Relaxed point defects in LiCa3RuO6 (R-3c)

Each is one defect in a periodic cell, named by the atoms that it adds and removes. Nearby atoms may have rearranged, and its site needn't be the most stable one. Unless it was free, the lattice is the bulk crystal's, which may come from another functional.

One O vacancy (Ca24Li8O47Ru8, net moment 2 μB), relaxed in r2SCAN:
87
Lattice="0 0 -10.7074 -9.2117 5.3184 17.8457 0 10.6367 -17.8457" pbc="T T T"
O -1.601 10.944 -22.13
O -1.565 10.41 -19.002
Ca -1.314 7.955 -18.731
O -4.005 11.83 -18.502
Ru 0 10.625 -17.864
Ca -2.977 10.433 -16.958
Li -0.018 5.256 -16.941
Li -4.655 13.321 -16.914
O -0.588 9.141 -16.728
O -3.688 12.012 -15.466
Ca -1.668 7.791 -15.177
O -3.657 9.2 -14.926
O -1.011 9.523 -13.712
Ca -3.068 10.832 -13.376
O -0.601 3.892 -13.12
O -0.969 6.63 -13.138
O -5.221 11.817 -13.088
O -3.983 9.44 -11.834
Li -0.015 5.298 -11.58
Ca -1.621 8.175 -11.589
Li -4.668 13.251 -11.58
Ru -4.578 7.983 -10.708
O -0.987 4.079 -10.087
O -0.542 6.764 -10.04
O -5.589 12.071 -10.042
Ca -2.971 5.528 -9.819
Ca -3.293 10.656 -9.817
Ca -7.561 13.468 -9.814
O -3.004 8.183 -9.582
O -5.536 9.249 -9.552
O -0.963 1.221 -9.54
Ru 0.001 5.281 -8.9
Ca -1.778 2.914 -8.185
Li -9.128 15.73 -8.126
Li -4.592 7.968 -8.022
Ca -6.238 10.842 -8.015
O -1.574 5.545 -7.796
O -6.169 13.551 -7.75
O -3.065 7.741 -6.504
O -5.221 9.437 -6.485
Ca -3.277 5.26 -6.245
Ca -7.883 13.292 -6.203
O -2.821 2.742 -6.097
O -7.646 10.877 -5.973
Ru -0.027 0.053 -5.373
Ru -4.631 7.96 -5.36
O -1.567 5.131 -4.693
O -6.198 13.125 -4.687
Ca -1.338 2.719 -4.382
Ca -5.925 10.661 -4.449
O -4.027 6.495 -4.228
O -6.187 8.18 -4.215
O -8.611 14.474 -4.178
O -3.048 2.458 -2.917
O -7.636 10.345 -2.87
Ca -2.961 5.148 -2.669
Li -4.62 7.976 -2.688
Ca -7.524 13.078 -2.661
Li -9.191 15.894 -2.674
Ru -4.607 2.681 -1.761
O -3.632 6.73 -1.146
O -6.163 7.79 -1.13
O -8.229 14.688 -1.148
Ca -1.642 2.469 -0.906
Ca -5.924 5.348 -0.904
Ca -6.222 10.45 -0.886
O -3.613 3.915 -0.647
O -8.225 11.81 -0.605
Ca -7.429 7.848 0.939
O -5.207 6.525 1.147
O -3.97 4.123 2.384
O -8.225 9.438 2.432
O -8.608 12.145 2.464
Ca -6.203 5.08 2.675
O -8.31 6.682 2.838
Ru -4.568 2.638 3.572
Ru -9.203 10.68 3.581
O -5.628 6.721 4.207
Ca -7.576 8.192 4.475
O -5.452 3.902 4.766
O -8.63 6.775 5.985
Ca -6.235 5.492 6.245
O -5.2 4.143 7.816
Ca -7.902 7.945 8.057
O -7.641 5.51 8.259
O -8.741 9.044 10.103
O -7.724 5.255 11.269
